Relaxed structures from a DFT study of SiF2 adsorbed on Ni-terminated δ-Ni2Si(100) (axes b < a < c)

They can include metastable forms and reference structures, such as a clean host or a free molecule. Learned potentials proposed many of the starting structures, and made any amorphous part.

A slab (F2Ni48Si25), relaxed in rev-vdW-DF2 with the first 32 atoms held:
75
Lattice="10.2355 0 0 -0.551 10.2207 0 0 0 22.5" pbc="T T F"
Ni 0.311 1.679 6
Ni 7.85 4.234 6
Ni 5.154 6.789 6
Ni 2.457 9.344 6
Ni 4.737 0.949 6.646
Ni 2.041 3.504 6.646
Ni 9.58 6.059 6.646
Ni 6.883 8.614 6.646
Si 9.008 0.055 6.872
Si 6.311 2.61 6.872
Si 3.615 5.165 6.872
Si 0.918 7.72 6.872
Si 2.542 1.332 7.232
Si -0.155 3.887 7.232
Si 7.384 6.443 7.232
Si 4.687 8.998 7.232
Ni 8.507 2.226 7.459
Ni 5.81 4.782 7.459
Ni 3.114 7.337 7.459
Ni 0.417 9.892 7.459
Ni 6.777 0.401 8.104
Ni 4.081 2.956 8.104
Ni 1.384 5.511 8.104
Ni 8.923 8.067 8.104
Ni 0.762 2.154 8.508
Ni 8.3 4.709 8.508
Ni 5.604 7.264 8.508
Ni 2.907 9.819 8.508
Ni 9.268 0.329 9.154
Ni 6.571 2.884 9.154
Ni 3.874 5.439 9.154
Ni 1.178 7.994 9.154
Si 4.998 1.224 9.342
Si 9.835 6.329 9.293
Si 2.301 3.775 9.357
Si 7.14 8.889 9.356
Si 8.728 2.465 9.792
Si 6.036 5.015 9.792
Si 3.342 7.576 9.788
Si 0.643 10.133 9.788
Ni 2.778 1.576 9.928
Ni 0.075 4.134 9.928
Ni 7.618 6.685 9.928
Ni 4.918 9.247 9.928
Ni 7.191 0.841 10.543
Ni 4.497 3.393 10.543
Ni 1.814 5.938 10.527
Ni 9.325 8.519 10.527
Ni 0.357 1.724 11.03
Ni 5.197 6.837 11.03
Ni 7.882 4.268 11.076
Ni 2.485 9.374 11.057
Ni 9.571 6.05 11.501
Ni 4.714 0.924 11.569
Ni 2.009 3.488 11.59
Ni 6.869 8.581 11.59
Si 0.913 7.715 12.111
Ni 8.484 2.173 12.222
Si -0.181 3.846 12.247
Ni 5.759 4.756 12.222
Si 7.344 6.414 12.247
Ni 3.112 7.277 12.234
Ni 0.358 9.887 12.234
Si 2.523 1.308 12.256
Si 6.248 2.543 12.272
Si 3.517 5.068 12.31
Si 4.664 8.978 12.256
Si 8.365 10.172 12.31
Ni 6.722 0.362 12.907
Ni 4.045 2.899 12.907
Ni 1.249 5.519 12.905
Ni 8.938 7.932 12.905
Si -0.263 6.474 14.321
F 8.989 5.436 15.075
F 0.451 7.228 15.556

A slab (F2Ni48Si25), relaxed in rev-vdW-DF2 with the first 32 atoms held:
75
Lattice="10.2355 0 0 -0.551 10.2207 0 0 0 22.5" pbc="T T F"
Ni 0.311 1.679 6
Ni 7.85 4.234 6
Ni 5.154 6.789 6
Ni 2.457 9.344 6
Ni 4.737 0.949 6.646
Ni 2.041 3.504 6.646
Ni 9.58 6.059 6.646
Ni 6.883 8.614 6.646
Si 9.008 0.055 6.872
Si 6.311 2.61 6.872
Si 3.615 5.165 6.872
Si 0.918 7.72 6.872
Si 2.542 1.332 7.232
Si -0.155 3.887 7.232
Si 7.384 6.443 7.232
Si 4.687 8.998 7.232
Ni 8.507 2.226 7.459
Ni 5.81 4.782 7.459
Ni 3.114 7.337 7.459
Ni 0.417 9.892 7.459
Ni 6.777 0.401 8.104
Ni 4.081 2.956 8.104
Ni 1.384 5.511 8.104
Ni 8.923 8.067 8.104
Ni 0.762 2.154 8.508
Ni 8.3 4.709 8.508
Ni 5.604 7.264 8.508
Ni 2.907 9.819 8.508
Ni 9.268 0.329 9.154
Ni 6.571 2.884 9.154
Ni 3.874 5.439 9.154
Ni 1.178 7.994 9.154
Si 4.992 1.221 9.347
Si 7.141 8.884 9.347
Si 2.292 3.783 9.361
Si 9.845 6.325 9.361
Si 8.75 2.483 9.748
Si 6.038 5.03 9.785
Si 3.344 7.58 9.788
Si 0.653 10.133 9.785
Ni 2.773 1.583 9.94
Ni 7.622 6.687 9.94
Ni 4.929 9.253 9.938
Ni 0.077 4.132 9.965
Ni 7.235 0.885 10.534
Ni 4.474 3.418 10.528
Ni 1.806 5.957 10.546
Ni 9.362 8.484 10.528
Ni 5.198 6.85 11.039
Ni 2.516 9.393 11.039
Ni 0.285 1.702 11.058
Ni 7.874 4.209 11.058
Ni 4.739 0.913 11.583
Ni 1.998 3.459 11.595
Ni 9.537 6.014 11.595
Ni 6.847 8.614 11.583
Si 6.243 2.57 12.104
Si 8.421 10.205 12.103
Ni 5.763 4.777 12.203
Ni 3.093 7.315 12.216
Ni 0.416 9.844 12.203
Si 2.53 1.306 12.27
Si -0.189 3.851 12.324
Si 3.524 5.088 12.279
Si 7.358 6.429 12.27
Si 0.846 7.625 12.279
Si 4.687 8.998 12.305
Ni 8.478 2.196 12.428
Ni 6.797 0.422 12.949
Ni 4.06 2.911 12.879
Ni 1.34 5.465 12.906
Ni 8.879 8.043 12.879
Si 7.905 1.59 14.508
F 8.994 0.915 15.478
F 7.174 2.64 15.479

A slab (F2Ni48Si25), relaxed in rev-vdW-DF2 with the first 32 atoms held:
75
Lattice="10.2355 0 0 -0.551 10.2207 0 0 0 22.5" pbc="T T F"
Ni 0.311 1.679 6
Ni 7.85 4.234 6
Ni 5.154 6.789 6
Ni 2.457 9.344 6
Ni 4.737 0.949 6.646
Ni 2.041 3.504 6.646
Ni 9.58 6.059 6.646
Ni 6.883 8.614 6.646
Si 9.008 0.055 6.872
Si 6.311 2.61 6.872
Si 3.615 5.165 6.872
Si 0.918 7.72 6.872
Si 2.542 1.332 7.232
Si -0.155 3.887 7.232
Si 7.384 6.443 7.232
Si 4.687 8.998 7.232
Ni 8.507 2.226 7.459
Ni 5.81 4.782 7.459
Ni 3.114 7.337 7.459
Ni 0.417 9.892 7.459
Ni 6.777 0.401 8.104
Ni 4.081 2.956 8.104
Ni 1.384 5.511 8.104
Ni 8.923 8.067 8.104
Ni 0.762 2.154 8.508
Ni 8.3 4.709 8.508
Ni 5.604 7.264 8.508
Ni 2.907 9.819 8.508
Ni 9.268 0.329 9.154
Ni 6.571 2.884 9.154
Ni 3.874 5.439 9.154
Ni 1.178 7.994 9.154
Si 4.993 1.218 9.293
Si 9.84 6.334 9.342
Si 2.297 3.778 9.356
Si 7.143 8.885 9.357
Si 8.735 2.465 9.788
Si 6.037 5.023 9.788
Si 3.335 7.575 9.792
Si 0.642 10.126 9.792
Ni 2.775 1.575 9.928
Ni 0.076 4.136 9.928
Ni 7.62 6.687 9.928
Ni 4.917 9.244 9.929
Ni 7.207 0.827 10.528
Ni 4.483 3.409 10.527
Ni 1.798 5.951 10.543
Ni 9.339 8.503 10.543
Ni 0.355 1.728 11.029
Ni 5.2 6.836 11.029
Ni 7.878 4.264 11.057
Ni 2.488 9.378 11.075
Ni 4.728 0.94 11.501
Ni 2.027 3.472 11.59
Ni 9.556 6.035 11.569
Ni 6.851 8.6 11.592
Si 6.306 2.605 12.11
Si 2.503 1.304 12.247
Ni 8.505 2.167 12.234
Ni 5.751 4.778 12.233
Ni 3.092 7.285 12.222
Si 4.662 8.959 12.248
Ni 0.365 9.867 12.222
Si -0.178 3.868 12.256
Si 3.523 5.063 12.308
Si 7.366 6.42 12.256
Si 0.855 7.654 12.271
Si 8.359 10.179 12.313
Ni 6.642 0.413 12.908
Ni 4.097 2.823 12.904
Ni 1.329 5.473 12.907
Ni 8.888 8.01 12.907
Si 5.122 1.359 14.323
F 4.136 0.322 15.075
F 5.83 2.115 15.558

A slab (F2Ni48Si25), relaxed in rev-vdW-DF2 with the first 32 atoms held:
75
Lattice="10.2355 0 0 -0.551 10.2207 0 0 0 22.5" pbc="T T F"
Ni 0.311 1.679 6
Ni 7.85 4.234 6
Ni 5.154 6.789 6
Ni 2.457 9.344 6
Ni 4.737 0.949 6.646
Ni 2.041 3.504 6.646
Ni 9.58 6.059 6.646
Ni 6.883 8.614 6.646
Si 9.008 0.055 6.872
Si 6.311 2.61 6.872
Si 3.615 5.165 6.872
Si 0.918 7.72 6.872
Si 2.542 1.332 7.232
Si -0.155 3.887 7.232
Si 7.384 6.443 7.232
Si 4.687 8.998 7.232
Ni 8.507 2.226 7.459
Ni 5.81 4.782 7.459
Ni 3.114 7.337 7.459
Ni 0.417 9.892 7.459
Ni 6.777 0.401 8.104
Ni 4.081 2.956 8.104
Ni 1.384 5.511 8.104
Ni 8.923 8.067 8.104
Ni 0.762 2.154 8.508
Ni 8.3 4.709 8.508
Ni 5.604 7.264 8.508
Ni 2.907 9.819 8.508
Ni 9.268 0.329 9.154
Ni 6.571 2.884 9.154
Ni 3.874 5.439 9.154
Ni 1.178 7.994 9.154
Si 2.299 3.773 9.347
Si 9.835 6.331 9.347
Si 5.002 1.214 9.361
Si 7.134 8.893 9.361
Si 3.356 7.593 9.748
Si 8.738 2.47 9.788
Si 6.046 5.023 9.785
Si 0.645 10.14 9.785
Ni 2.779 1.576 9.94
Ni 0.087 4.143 9.938
Ni 7.615 6.693 9.94
Ni 4.919 9.242 9.965
Ni 7.199 0.846 10.546
Ni 4.52 3.374 10.528
Ni 1.843 5.995 10.534
Ni 9.315 8.528 10.528
Ni 0.356 1.74 11.039
Ni 7.909 4.282 11.039
Ni 5.127 6.812 11.058
Ni 2.481 9.319 11.058
Ni 4.694 0.903 11.596
Ni 2.005 3.504 11.583
Ni 9.58 6.023 11.582
Ni 6.84 8.569 11.595
Si 3.578 5.095 12.105
Si 0.849 7.68 12.102
Ni 8.486 2.204 12.216
Ni 5.808 4.734 12.203
Ni 0.369 9.887 12.203
Si 2.515 1.319 12.27
Si 6.239 2.515 12.278
Si -0.155 3.887 12.304
Si 7.372 6.416 12.27
Si 4.653 8.96 12.324
Si 8.366 10.198 12.279
Ni 3.084 7.306 12.43
Ni 6.733 0.354 12.906
Ni 4.037 2.933 12.879
Ni 1.402 5.532 12.949
Ni 8.902 8.021 12.879
Si 2.506 6.703 14.51
F 3.59 6.025 15.483
F 1.773 7.753 15.48

A slab (F2Ni48Si25), relaxed in rev-vdW-DF2 with the first 32 atoms held:
75
Lattice="10.2355 0 0 -0.551 10.2207 0 0 0 22.5" pbc="T T F"
Ni 0.311 1.679 6
Ni 7.85 4.234 6
Ni 5.154 6.789 6
Ni 2.457 9.344 6
Ni 4.737 0.949 6.646
Ni 2.041 3.504 6.646
Ni 9.58 6.059 6.646
Ni 6.883 8.614 6.646
Si 9.008 0.055 6.872
Si 6.311 2.61 6.872
Si 3.615 5.165 6.872
Si 0.918 7.72 6.872
Si 2.542 1.332 7.232
Si -0.155 3.887 7.232
Si 7.384 6.443 7.232
Si 4.687 8.998 7.232
Ni 8.507 2.226 7.459
Ni 5.81 4.782 7.459
Ni 3.114 7.337 7.459
Ni 0.417 9.892 7.459
Ni 6.777 0.401 8.104
Ni 4.081 2.956 8.104
Ni 1.384 5.511 8.104
Ni 8.923 8.067 8.104
Ni 0.762 2.154 8.508
Ni 8.3 4.709 8.508
Ni 5.604 7.264 8.508
Ni 2.907 9.819 8.508
Ni 9.268 0.329 9.154
Ni 6.571 2.884 9.154
Ni 3.874 5.439 9.154
Ni 1.178 7.994 9.154
Si 2.301 3.779 9.342
Si 7.138 8.884 9.294
Si 4.994 1.223 9.357
Si 9.839 6.33 9.356
Si 8.734 2.468 9.788
Si 6.032 5.02 9.792
Si 3.339 7.571 9.792
Si 0.646 10.131 9.788
Ni 2.773 1.581 9.928
Ni 0.081 4.132 9.928
Ni 7.614 6.689 9.929
Ni 4.921 9.241 9.929
Ni 7.18 0.854 10.527
Ni 4.494 3.396 10.543
Ni 1.8 5.948 10.543
Ni 9.353 8.493 10.527
Ni 7.897 4.28 11.029
Ni 2.501 9.393 11.029
Ni 0.34 1.709 11.057
Ni 5.186 6.823 11.075
Ni 6.874 8.605 11.503
Ni 4.724 0.916 11.591
Ni 2.018 3.48 11.569
Ni 9.548 6.044 11.591
Si 9.004 0.05 12.108
Ni 8.448 2.223 12.234
Ni 5.788 4.73 12.222
Si 7.359 6.403 12.248
Ni 3.063 7.312 12.222
Si 4.649 8.97 12.248
Ni 0.417 9.833 12.234
Si 2.52 1.313 12.256
Si 6.22 2.508 12.31
Si -0.173 3.864 12.256
Si 3.552 5.099 12.271
Si 0.822 7.624 12.31
Ni 6.794 0.269 12.905
Ni 4.026 2.918 12.907
Ni 1.349 5.455 12.907
Ni 8.79 8.076 12.905
Si 7.27 9.023 14.321
F 6.288 7.986 15.079
F 7.986 9.778 15.554

A slab (F2Ni48Si25), relaxed in rev-vdW-DF2 with the first 32 atoms held:
75
Lattice="10.2355 0 0 -0.551 10.2207 0 0 0 22.5" pbc="T T F"
Ni 0.311 1.679 6
Ni 7.85 4.234 6
Ni 5.154 6.789 6
Ni 2.457 9.344 6
Ni 4.737 0.949 6.646
Ni 2.041 3.504 6.646
Ni 9.58 6.059 6.646
Ni 6.883 8.614 6.646
Si 9.008 0.055 6.872
Si 6.311 2.61 6.872
Si 3.615 5.165 6.872
Si 0.918 7.72 6.872
Si 2.542 1.332 7.232
Si -0.155 3.887 7.232
Si 7.384 6.443 7.232
Si 4.687 8.998 7.232
Ni 8.507 2.226 7.459
Ni 5.81 4.782 7.459
Ni 3.114 7.337 7.459
Ni 0.417 9.892 7.459
Ni 6.777 0.401 8.104
Ni 4.081 2.956 8.104
Ni 1.384 5.511 8.104
Ni 8.923 8.067 8.104
Ni 0.762 2.154 8.508
Ni 8.3 4.709 8.508
Ni 5.604 7.264 8.508
Ni 2.907 9.819 8.508
Ni 9.268 0.329 9.154
Ni 6.571 2.884 9.154
Ni 3.874 5.439 9.154
Ni 1.178 7.994 9.154
Si 9.838 6.329 9.348
Si 7.138 8.886 9.348
Si 4.988 1.228 9.361
Si 2.306 3.77 9.361
Si 0.66 10.148 9.748
Si 8.735 2.475 9.786
Si 6.041 5.025 9.788
Si 3.349 7.578 9.786
Ni 0.082 4.131 9.94
Ni 7.626 6.698 9.939
Ni 4.918 9.248 9.94
Ni 2.774 1.577 9.965
Ni 7.17 0.862 10.528
Ni 4.502 3.401 10.545
Ni 1.823 5.929 10.528
Ni 9.382 8.551 10.534
Ni 7.894 4.294 11.039
Ni 5.211 6.837 11.039
Ni 0.335 1.652 11.059
Ni 2.429 9.366 11.059
Ni 4.693 0.902 11.595
Ni 1.997 3.457 11.595
Ni 9.543 6.058 11.583
Ni 6.883 8.578 11.583
Si 8.938 0.014 12.104
Si 0.881 7.648 12.104
Ni 8.458 2.222 12.203
Ni 5.789 4.759 12.216
Ni 3.112 7.288 12.204
Si 2.506 1.294 12.324
Si 6.219 2.532 12.278
Si -0.181 3.873 12.271
Si 3.542 5.069 12.278
Si 7.382 6.44 12.304
Si 4.674 8.97 12.27
Ni 0.386 9.859 12.433
Ni 6.755 0.355 12.879
Ni 4.035 2.908 12.905
Ni 1.339 5.487 12.879
Ni 8.94 8.085 12.948
Si -0.192 9.25 14.512
F 9.858 0.075 15.485
F 0.891 8.572 15.486
